Relaxed structures from a DFT study of Se on C's site in SiC (P63mc)

They can include metastable forms and reference structures, such as a clean host or a free molecule. Learned potentials proposed many of the starting structures, and made any amorphous part.

A periodic cell (C199SeSi200), relaxed in HSE06:
400
Lattice="15.3638 0 0 -7.6819 13.3055 0 0 0 20.1123" pbc="T T T"
Si 7.682 2.662 -0.002
Si 6.147 5.323 -0.002
Si 9.217 5.323 -0.001
Si -4.61 7.984 -0.001
Si 4.611 7.983 -0.002
Si 7.682 7.983 -0.001
Si -6.145 10.643 -0.002
Si -3.074 10.644 -0.002
Si 6.146 10.643 -0.002
C 6.146 0 1.883
C 9.218 0 1.883
C 1.538 2.66 1.878
C 4.612 2.662 1.878
C 7.682 2.662 1.884
C 10.751 2.663 1.881
C 13.825 2.661 1.879
C -0.001 5.325 1.879
C 3.075 5.324 1.88
C 6.146 5.323 1.885
C 9.218 5.323 1.886
C 12.288 5.324 1.882
C -4.61 7.984 1.886
C -1.539 7.986 1.881
C 1.538 7.986 1.879
C 4.61 7.984 1.884
C 7.682 7.984 1.886
C -6.146 10.644 1.885
C -3.074 10.644 1.884
C 0 10.644 1.883
C 3.073 10.644 1.884
C 6.146 10.643 1.884
C -4.609 13.303 1.878
C 4.608 13.303 1.879
C 7.682 13.303 1.88
Si 0 1.771 2.498
Si 3.08 1.77 2.498
Si 6.147 1.774 2.51
Si 9.216 1.774 2.511
Si 12.284 1.771 2.498
Si -1.539 4.437 2.499
Si 1.539 4.437 2.498
Si 4.61 4.435 2.51
Si 7.681 4.435 2.514
Si 10.753 4.436 2.511
Si -3.074 7.098 2.511
Si 0 7.104 2.498
Si 3.074 7.098 2.508
Si 6.146 7.096 2.514
Si 9.217 7.097 2.515
Si -4.61 9.758 2.514
Si -1.537 9.76 2.511
Si 1.537 9.759 2.51
Si 4.61 9.757 2.512
Si 7.682 9.757 2.514
Si -6.145 12.418 2.51
Si -3.072 12.418 2.51
Si 0 12.418 2.509
Si 3.071 12.418 2.51
Si 6.144 12.417 2.508
C -0.001 1.772 4.389
C 3.086 1.766 4.383
C 6.148 1.773 4.4
C 9.215 1.773 4.403
C 12.277 1.767 4.387
C -1.539 4.437 4.392
C 1.538 4.437 4.389
C 4.609 4.435 4.402
C 7.681 4.435 4.406
C 10.754 4.435 4.405
C -3.073 7.097 4.405
C -0.001 7.112 4.387
C 3.072 7.1 4.4
C 6.145 7.096 4.407
C 9.218 7.097 4.407
C -4.609 9.758 4.406
C -1.537 9.761 4.403
C 1.536 9.76 4.401
C 4.609 9.758 4.404
C 7.682 9.758 4.407
C -6.145 12.419 4.402
C -3.071 12.417 4.4
C 0.002 12.417 4.399
C 3.07 12.417 4.401
C 6.142 12.417 4.4
Si 9.216 -0.001 5.024
Si 1.557 2.649 4.977
Si 13.808 2.649 4.976
Si 4.615 2.659 5.023
Si 7.679 2.66 5.027
Si 10.747 2.659 5.02
Si 0.001 5.345 4.976
Si 3.075 5.326 5.017
Si 6.145 5.321 5.029
Si 9.215 5.323 5.027
Si 12.288 5.324 5.022
Si -4.611 7.986 5.027
Si -1.539 7.991 5.02
Si 1.539 7.99 5.019
Si 4.61 7.984 5.026
Si 7.681 7.984 5.029
Si -6.145 10.646 5.03
Si -3.073 10.647 5.027
Si 0 10.647 5.024
Si 3.072 10.645 5.023
Si 6.145 10.644 5.026
Si -4.605 13.302 5.023
Si -1.533 13.304 5.02
Si 4.604 13.3 5.019
Si 7.68 13.302 5.017
C 3.077 0.001 6.905
C 9.217 -0.001 6.91
C 15.359 0 6.903
C 1.557 2.649 6.86
C 13.802 2.648 6.866
C 4.611 2.657 6.905
C 7.679 2.659 6.911
C 10.749 2.659 6.909
C -3.074 5.323 6.917
C 3.071 5.327 6.903
C 6.144 5.319 6.915
C 9.216 5.322 6.914
C -0.002 5.351 6.866
C -4.61 7.985 6.914
C -1.537 7.99 6.909
C 1.535 7.989 6.907
C 4.608 7.984 6.912
C 7.681 7.984 6.914
C -6.144 10.648 6.915
C -3.072 10.648 6.911
C 0.001 10.646 6.91
C 3.071 10.646 6.909
C 6.144 10.645 6.912
C -1.53 13.302 6.899
C 4.603 13.304 6.907
Si -0.002 3.549 7.245
Si 1.538 0.874 7.535
Si 4.621 0.881 7.54
Si 7.68 0.885 7.542
Si 10.748 0.884 7.54
Si 13.821 0.875 7.529
Si 9.209 3.548 7.542
Si 12.276 3.548 7.53
Si 3.085 3.553 7.535
Si -1.543 6.223 7.53
Si 1.544 6.221 7.529
Si 4.61 6.21 7.544
Si 7.678 6.209 7.545
Si 10.748 6.213 7.544
Si -3.077 8.879 7.542
Si 0 8.878 7.54
Si 3.075 8.874 7.539
Si 6.146 8.87 7.543
Si 9.216 8.874 7.545
Si -1.536 11.534 7.542
Si 1.535 11.532 7.542
Si 4.607 11.528 7.539
Si 7.682 11.53 7.544
Si 6.143 3.543 7.556
Si -4.606 11.536 7.556
C 1.531 0.817 9.404
C 13.795 0.849 9.432
C 4.652 0.863 9.413
C 7.689 0.885 9.434
C 10.747 0.883 9.435
C 6.151 3.539 9.443
C 3.131 3.588 9.404
C 9.2 3.551 9.432
C 12.236 3.551 9.431
C 4.61 6.215 9.434
C 7.678 6.211 9.435
C 10.749 6.213 9.435
C -1.566 6.256 9.431
C 1.553 6.257 9.432
C -3.084 8.885 9.432
C 0 8.879 9.435
C 3.082 8.882 9.432
C 6.145 8.871 9.434
C 9.215 8.873 9.435
C -4.598 11.532 9.443
C -1.531 11.526 9.434
C 1.537 11.531 9.434
C 4.604 11.518 9.432
C 7.678 11.528 9.434
Se 0.095 3.494 9.484
Si 3.106 0.03 10.095
Si 4.6 2.617 10.095
Si 7.671 2.66 10.059
Si 10.703 2.655 10.061
Si 3.084 5.323 10.061
Si 6.143 5.31 10.057
Si 9.208 5.324 10.057
Si 12.275 5.332 10.065
Si -1.557 8.031 10.061
Si 1.551 8.026 10.062
Si 4.615 7.983 10.058
Si 7.681 7.984 10.057
Si 10.748 7.991 10.057
Si 3.071 10.645 10.058
Si 6.148 10.64 10.058
Si -6.136 10.653 10.057
Si -3.077 10.654 10.059
Si -0.002 10.652 10.06
Si -7.677 13.296 10.061
Si -1.524 13.299 10.056
Si 1.529 13.303 10.06
Si 4.58 13.271 10.062
Si 13.568 2.52 10.162
Si -0.007 5.618 10.162
Si 2.113 2.328 10.308
C 0.002 0.001 11.945
C 7.691 2.658 11.945
C 10.746 2.658 11.947
C 3.073 5.321 11.945
C 6.148 5.328 11.943
C 9.216 5.322 11.943
C 12.287 5.325 11.944
C -4.61 7.985 11.943
C -1.538 7.993 11.947
C 1.539 7.993 11.948
C 4.608 7.985 11.943
C 7.681 7.984 11.942
C -3.066 10.638 11.945
C 0.003 10.646 11.946
C 3.073 10.644 11.944
C 6.144 10.645 11.943
C 9.214 10.64 11.943
C -1.533 13.304 11.947
C 1.537 13.303 11.946
C 4.602 13.299 11.948
C 13.791 2.647 11.984
C 1.518 2.672 12.027
C 4.66 2.677 11.977
C -0.005 5.361 11.984
C -4.598 13.254 11.977
Si 3.109 1.753 12.52
Si -0.001 1.771 12.588
Si 6.16 1.777 12.586
Si 9.212 1.771 12.576
Si 12.258 1.756 12.607
Si -1.546 4.441 12.582
Si 1.539 4.438 12.588
Si 4.624 4.432 12.581
Si 7.677 4.431 12.571
Si 10.746 4.435 12.575
Si -3.077 7.104 12.575
Si -0.001 7.134 12.607
Si 3.075 7.097 12.574
Si 6.147 7.096 12.569
Si 9.216 7.098 12.571
Si -4.608 9.764 12.571
Si -1.537 9.765 12.576
Si 1.538 9.765 12.578
Si 4.61 9.757 12.573
Si 7.682 9.756 12.569
Si -6.135 12.408 12.581
Si -3.068 12.404 12.586
Si -0.001 12.419 12.575
Si 3.067 12.413 12.578
Si 6.146 12.416 12.574
C -0.005 1.77 14.474
C 3.087 1.766 14.458
C 6.154 1.768 14.476
C 9.218 1.773 14.468
C 12.282 1.769 14.483
C -1.536 4.435 14.467
C 1.537 4.442 14.474
C 4.608 4.438 14.472
C 7.681 4.434 14.464
C 10.754 4.434 14.465
C -3.072 7.097 14.465
C -0.001 7.107 14.483
C 3.072 7.098 14.466
C 6.146 7.097 14.462
C 9.218 7.096 14.463
C -4.608 9.759 14.464
C -1.535 9.758 14.468
C 1.537 9.759 14.468
C 4.609 9.757 14.464
C 7.682 9.757 14.462
C -6.148 12.418 14.472
C -3.063 12.414 14.476
C 0.003 12.417 14.468
C 3.072 12.417 14.468
C 6.144 12.418 14.466
Si 3.078 0.004 15.081
Si 9.217 -0.001 15.088
Si 1.55 2.653 15.073
Si 4.608 2.654 15.081
Si 7.681 2.66 15.089
Si 10.748 2.661 15.093
Si 13.828 2.658 15.09
Si -3.075 5.323 15.086
Si 0.003 5.324 15.09
Si 3.075 5.324 15.09
Si 6.144 5.322 15.085
Si 9.215 5.323 15.084
Si -4.611 7.986 15.084
Si -1.54 7.989 15.093
Si 1.541 7.988 15.093
Si 4.611 7.983 15.084
Si 7.681 7.984 15.083
Si -6.146 10.646 15.085
Si -3.072 10.646 15.089
Si 0.001 10.646 15.088
Si 3.074 10.644 15.087
Si 6.147 10.643 15.084
Si -1.533 13.303 15.092
Si 4.608 13.299 15.093
Si 7.682 13.303 15.09
C 6.148 -0.001 16.978
C 9.219 0 16.973
C -1.538 2.662 16.973
C 1.538 2.66 16.966
C 4.612 2.662 16.972
C 7.684 2.662 16.974
C 10.753 2.663 16.976
C -3.073 5.323 16.971
C -0.001 5.323 16.973
C 3.074 5.324 16.975
C 6.147 5.323 16.972
C 9.218 5.323 16.97
C -4.61 7.983 16.97
C -1.538 7.984 16.976
C 1.538 7.985 16.976
C 4.61 7.983 16.97
C 7.682 7.983 16.97
C -6.146 10.643 16.972
C -3.073 10.643 16.974
C 0 10.644 16.973
C 3.074 10.644 16.973
C 6.146 10.644 16.971
C -4.608 13.303 16.972
C 4.609 13.303 16.976
C 7.681 13.304 16.975
Si 1.539 0.886 17.595
Si 4.609 0.887 17.598
Si 7.682 0.888 17.601
Si 10.754 0.887 17.6
Si 13.828 0.886 17.599
Si 0.003 3.546 17.595
Si 3.075 3.546 17.595
Si 6.146 3.548 17.598
Si 9.216 3.55 17.601
Si 12.29 3.549 17.599
Si -1.537 6.21 17.599
Si 1.538 6.209 17.599
Si 4.611 6.209 17.599
Si 7.682 6.21 17.599
Si 10.753 6.21 17.598
Si -3.075 8.871 17.601
Si 0 8.871 17.6
Si 3.075 8.871 17.6
Si 6.147 8.87 17.598
Si 9.218 8.87 17.599
Si -4.609 11.531 17.598
Si -1.537 11.531 17.601
Si 1.537 11.531 17.6
Si 4.61 11.529 17.6
Si 7.683 11.53 17.599
C 1.537 0.886 19.488
C 4.61 0.887 19.49
C 7.683 0.888 19.492
C 10.755 0.887 19.491
C 13.827 0.887 19.49
C 0 3.548 19.487
C 3.074 3.549 19.488
C 6.147 3.55 19.49
C 12.29 3.549 19.49
C 9.218 3.55 19.491
C -1.538 6.21 19.49
C 1.537 6.21 19.49
C 4.611 6.21 19.49
C 7.682 6.21 19.491
C 10.753 6.21 19.49
C -3.075 8.87 19.491
C 0 8.87 19.491
C 3.075 8.871 19.491
C 6.146 8.87 19.49
C 9.218 8.87 19.491
C -4.61 11.53 19.49
C -1.537 11.53 19.492
C 1.537 11.531 19.491
C 4.61 11.53 19.491
C 7.682 11.529 19.49
Si 6.145 0 20.109
Si 9.218 0 20.11
Si -1.537 2.661 20.105
Si 1.538 2.66 20.104
Si 4.611 2.662 20.106
Si 10.753 2.662 20.108
Si -3.075 5.323 20.108
Si 0 5.323 20.105
Si 3.075 5.322 20.106
Si -1.538 7.985 20.108
Si 1.538 7.984 20.107
Si 0 10.645 20.11
Si 3.073 10.644 20.11
Si -7.681 13.304 20.106
Si -4.609 13.304 20.106
Si 4.609 13.304 20.107

A periodic cell (C199SeSi200, charge +2), relaxed in DD-r2SCAN (15.1% exact exchange):
400
Lattice="15.3472 0 0 -7.6736 13.291 0 0 0 20.0951" pbc="T T T"
Se -4.605 7.975 1.828
C 3.069 0.007 1.884
C 6.151 0.013 1.879
C 9.21 -0.001 1.882
C 12.275 -0.001 1.882
C 15.334 0.013 1.879
C 7.669 2.641 1.879
C 13.816 2.641 1.879
C 1.534 2.658 1.883
C 4.604 2.658 1.883
C 10.742 2.657 1.884
C -3.046 5.273 1.882
C 0.005 5.313 1.884
C 3.069 5.317 1.883
C 6.132 5.313 1.884
C 9.184 5.273 1.882
C -1.485 7.976 1.882
C 1.551 7.98 1.879
C 4.586 7.98 1.879
C 7.623 7.976 1.882
C 0 10.634 1.884
C 3.069 10.636 1.882
C 6.137 10.634 1.884
C -6.165 10.676 1.882
C -3.044 10.676 1.882
Si 0.001 1.773 2.515
Si 3.069 1.781 2.515
Si 6.137 1.773 2.515
Si 9.208 1.765 2.515
Si 12.277 1.765 2.515
Si -1.505 4.384 2.516
Si 1.542 4.426 2.515
Si 4.596 4.426 2.515
Si 7.642 4.384 2.516
Si 10.742 4.411 2.533
Si 0.055 7.086 2.516
Si 3.069 7.087 2.515
Si 6.083 7.086 2.516
Si -1.518 9.757 2.533
Si 1.541 9.751 2.515
Si 4.597 9.751 2.515
Si 7.656 9.757 2.533
Si 0.006 12.409 2.515
Si 3.069 12.405 2.514
Si 6.132 12.409 2.515
Si -6.164 12.455 2.516
Si -3.045 12.455 2.516
Si -2.791 6.928 2.625
Si 8.929 6.928 2.625
Si -4.605 10.069 2.625
C 0 1.773 4.404
C 3.069 1.774 4.403
C 6.138 1.773 4.404
C 9.207 1.772 4.404
C 12.278 1.772 4.404
C -1.531 4.425 4.405
C 1.536 4.43 4.403
C 4.602 4.43 4.403
C 7.669 4.425 4.405
C 10.742 4.431 4.415
C -3.043 7.073 4.44
C 0.007 7.089 4.405
C 3.069 7.088 4.404
C 6.131 7.089 4.405
C 9.181 7.073 4.44
C -1.536 9.747 4.415
C 1.535 9.747 4.404
C 4.603 9.747 4.404
C 7.673 9.747 4.415
C -4.605 9.778 4.44
C -6.143 12.412 4.405
C -3.067 12.412 4.405
C 0 12.406 4.404
C 3.069 12.405 4.403
C 6.138 12.406 4.404
Si 3.069 0.009 5.032
Si 6.145 0.006 5.033
Si 9.21 -0.001 5.029
Si 12.275 -0.001 5.029
Si 15.34 0.006 5.033
Si 10.742 2.648 5.033
Si 1.535 2.659 5.029
Si 4.603 2.659 5.029
Si 7.672 2.65 5.033
Si 13.813 2.651 5.033
Si 0.007 5.313 5.032
Si 3.069 5.316 5.029
Si 6.131 5.313 5.032
Si -4.605 7.975 5.028
Si 1.542 7.978 5.033
Si 4.596 7.978 5.033
Si 0.008 10.638 5.033
Si 3.069 10.636 5.029
Si 6.13 10.638 5.033
Si 9.201 5.288 5.059
Si 12.284 5.288 5.059
Si -1.507 7.983 5.059
Si 7.645 7.983 5.059
Si -3.049 10.653 5.059
Si 9.187 10.653 5.059
C -0.002 0.001 6.911
C 3.069 0.001 6.91
C 6.139 0.001 6.911
C 9.208 0 6.91
C 12.277 0 6.91
C -1.535 2.657 6.911
C 1.534 2.659 6.909
C 4.604 2.659 6.909
C 7.673 2.657 6.911
C 10.742 2.657 6.912
C 0 5.316 6.91
C 3.069 5.317 6.909
C 6.138 5.316 6.91
C 9.206 5.311 6.923
C 12.279 5.311 6.923
C -4.605 7.975 6.899
C -1.53 7.976 6.923
C 1.535 7.976 6.911
C 4.603 7.976 6.911
C 7.667 7.976 6.923
C -3.066 10.637 6.923
C 0.001 10.634 6.912
C 3.069 10.634 6.91
C 6.137 10.634 6.912
C 9.204 10.638 6.923
Si 1.533 0.888 7.541
Si 4.605 0.888 7.541
Si 7.675 0.886 7.542
Si 10.742 0.884 7.542
Si 13.81 0.886 7.542
Si 0 3.543 7.541
Si 3.069 3.545 7.54
Si 6.137 3.543 7.541
Si 9.207 3.537 7.549
Si 12.278 3.537 7.549
Si -1.53 6.2 7.548
Si 1.536 6.203 7.541
Si 4.602 6.203 7.541
Si 7.668 6.2 7.549
Si 10.742 6.199 7.546
Si -3.067 8.863 7.546
Si 0.007 8.865 7.549
Si 3.069 8.863 7.542
Si 6.131 8.865 7.549
Si 9.204 8.863 7.546
Si -4.605 11.525 7.548
Si -1.528 11.524 7.549
Si 1.537 11.521 7.542
Si 4.601 11.521 7.542
Si 7.666 11.524 7.549
C 1.534 0.887 9.427
C 4.604 0.887 9.427
C 7.674 0.886 9.428
C 10.742 0.886 9.429
C 13.811 0.886 9.428
C -0.001 3.544 9.427
C 3.069 3.545 9.427
C 6.138 3.544 9.427
C 9.208 3.543 9.432
C 12.277 3.543 9.432
C -1.534 6.202 9.431
C 1.535 6.203 9.427
C 4.603 6.203 9.428
C 7.672 6.202 9.431
C 10.742 6.204 9.428
C -3.071 8.861 9.428
C 0.001 8.862 9.432
C 3.069 8.862 9.428
C 6.137 8.862 9.432
C 9.209 8.861 9.428
C -4.605 11.521 9.431
C -1.533 11.52 9.432
C 1.535 11.52 9.428
C 4.603 11.52 9.428
C 7.671 11.52 9.432
Si 3.069 0.003 10.049
Si 1.535 2.659 10.049
Si 4.603 2.659 10.049
Si 0.002 5.315 10.049
Si 3.069 5.316 10.049
Si 6.136 5.315 10.049
Si -0.001 0.002 10.05
Si 6.139 0.002 10.05
Si 9.208 0 10.05
Si 12.277 0 10.05
Si -1.534 2.657 10.05
Si 7.672 2.657 10.05
Si 10.742 2.656 10.052
Si -3.069 5.315 10.05
Si 9.207 5.315 10.05
Si -4.605 7.975 10.05
Si -1.534 7.975 10.05
Si 1.536 7.975 10.05
Si 4.602 7.975 10.05
Si 7.671 7.975 10.05
Si -6.14 10.635 10.05
Si -3.069 10.635 10.05
Si 0.002 10.635 10.052
Si 3.069 10.634 10.05
Si 6.136 10.635 10.052
C -0.001 0.001 11.932
C 3.069 0.002 11.93
C 6.139 0.001 11.932
C 9.208 0 11.932
C 12.277 0 11.933
C -1.535 2.658 11.932
C 1.534 2.659 11.931
C 4.603 2.659 11.931
C 7.673 2.658 11.932
C 10.742 2.657 11.933
C -3.07 5.316 11.932
C 0.001 5.316 11.93
C 3.069 5.317 11.931
C 6.137 5.316 11.93
C 9.207 5.316 11.932
C -4.605 7.975 11.931
C -1.535 7.975 11.932
C 1.535 7.975 11.932
C 4.602 7.975 11.932
C 7.673 7.975 11.932
C -6.14 10.634 11.932
C -3.07 10.634 11.932
C 0.001 10.634 11.933
C 3.069 10.633 11.932
C 6.137 10.634 11.933
Si 0 1.773 12.558
Si 3.069 1.774 12.558
Si 6.138 1.773 12.559
Si 9.207 1.772 12.559
Si 12.278 1.772 12.559
Si -1.533 4.429 12.555
Si 1.535 4.43 12.558
Si 4.602 4.43 12.558
Si 7.67 4.429 12.555
Si 10.742 4.428 12.555
Si -3.07 7.089 12.555
Si 0.002 7.088 12.555
Si 3.069 7.088 12.559
Si 6.135 7.088 12.555
Si 9.207 7.089 12.555
Si -4.605 9.748 12.555
Si -1.533 9.748 12.555
Si 1.535 9.747 12.559
Si 4.603 9.747 12.559
Si 7.671 9.748 12.555
Si -6.14 12.408 12.555
Si -3.07 12.408 12.555
Si 0 12.406 12.559
Si 3.069 12.405 12.559
Si 6.138 12.406 12.559
C 0 1.773 14.449
C 3.069 1.774 14.449
C 6.137 1.773 14.449
C 9.207 1.772 14.449
C 12.278 1.772 14.449
C -1.531 4.429 14.444
C 1.535 4.43 14.448
C 4.602 4.43 14.449
C 7.669 4.429 14.444
C 10.742 4.429 14.445
C -3.07 7.089 14.448
C 0.003 7.087 14.444
C 3.069 7.088 14.449
C 6.135 7.087 14.444
C 9.207 7.089 14.448
C -4.605 9.748 14.448
C -1.534 9.748 14.445
C 1.535 9.747 14.449
C 4.603 9.747 14.449
C 7.672 9.748 14.445
C -6.139 12.41 14.444
C -3.07 12.41 14.444
C 0 12.406 14.449
C 3.069 12.405 14.45
C 6.138 12.406 14.449
Si -0.001 0.002 15.065
Si 3.069 0.004 15.063
Si 6.139 0.002 15.065
Si 9.208 0 15.067
Si 12.277 0 15.067
Si -1.534 2.657 15.065
Si 1.535 2.659 15.067
Si 4.603 2.659 15.067
Si 7.672 2.657 15.065
Si 10.742 2.656 15.065
Si -3.065 5.311 15.052
Si 0.002 5.315 15.063
Si 3.069 5.316 15.067
Si 6.135 5.315 15.063
Si 9.202 5.311 15.052
Si -4.605 7.975 15.056
Si -1.527 7.973 15.052
Si 1.536 7.975 15.065
Si 4.602 7.975 15.065
Si 7.665 7.973 15.052
Si -6.142 10.641 15.052
Si -3.067 10.641 15.052
Si 0.002 10.634 15.065
Si 3.069 10.634 15.067
Si 6.136 10.634 15.065
C -3.06 5.307 16.937
C 9.198 5.307 16.937
C -1.522 7.971 16.937
C 7.66 7.971 16.937
C -6.143 10.646 16.937
C -3.067 10.646 16.937
C -0.001 0.003 16.952
C 3.069 0.003 16.951
C 6.139 0.003 16.952
C 9.208 0 16.954
C 12.277 0 16.954
C -1.533 2.657 16.952
C 1.535 2.659 16.954
C 4.603 2.659 16.954
C 7.671 2.657 16.952
C 10.742 2.657 16.953
C 0.002 5.315 16.951
C 3.069 5.316 16.954
C 6.136 5.315 16.951
C -4.605 7.975 16.969
C 1.536 7.974 16.952
C 4.601 7.974 16.952
C 0.001 10.634 16.953
C 3.069 10.634 16.954
C 6.137 10.634 16.953
Si 10.742 6.16 17.522
Si -3.033 8.883 17.523
Si 9.171 8.883 17.522
Si 1.534 0.889 17.578
Si 4.604 0.889 17.578
Si 7.674 0.886 17.577
Si 10.742 0.884 17.579
Si 13.811 0.886 17.577
Si 0.001 3.543 17.578
Si 3.069 3.545 17.58
Si 6.137 3.543 17.578
Si 9.205 3.536 17.573
Si 12.28 3.536 17.573
Si -1.529 6.2 17.566
Si 1.536 6.202 17.578
Si 4.601 6.202 17.578
Si 7.667 6.2 17.566
Si 0.009 8.863 17.573
Si 3.069 8.863 17.577
Si 6.129 8.863 17.573
Si -4.605 11.526 17.566
Si -1.529 11.526 17.573
Si 1.536 11.52 17.579
Si 4.602 11.52 17.579
Si 7.667 11.526 17.573
C 10.742 6.164 19.421
C -3.036 8.881 19.421
C 9.174 8.881 19.421
C 1.533 0.887 19.472
C 4.604 0.887 19.472
C 7.675 0.885 19.469
C 10.742 0.887 19.473
C 13.81 0.885 19.469
C 0 3.544 19.472
C 3.069 3.545 19.473
C 6.138 3.544 19.472
C 9.206 3.541 19.47
C 12.279 3.541 19.47
C -1.532 6.201 19.466
C 1.535 6.203 19.472
C 4.603 6.203 19.472
C 7.67 6.201 19.466
C 0.003 8.862 19.47
C 3.069 8.863 19.469
C 6.135 8.862 19.47
C -4.605 11.523 19.466
C -1.533 11.522 19.47
C 1.534 11.519 19.473
C 4.604 11.519 19.473
C 7.671 11.522 19.47
Si -4.605 7.975 19.66
Si -0.004 0.007 20.088
Si 3.069 0.011 20.09
Si 6.142 0.007 20.088
Si 9.209 0 20.092
Si 12.276 0 20.092
Si -1.531 2.652 20.088
Si 1.536 2.659 20.092
Si 4.602 2.659 20.092
Si 7.669 2.652 20.088
Si 10.742 2.655 20.092
Si -3.052 5.304 20.075
Si 0.008 5.312 20.09
Si 3.069 5.315 20.092
Si 6.13 5.312 20.09
Si 9.19 5.304 20.075
Si -1.515 7.966 20.075
Si 1.542 7.975 20.088
Si 4.596 7.975 20.088
Si 7.653 7.966 20.075
Si 0.003 10.635 20.092
Si 3.069 10.634 20.092
Si 6.135 10.635 20.092
Si -6.141 10.655 20.075
Si -3.068 10.655 20.075
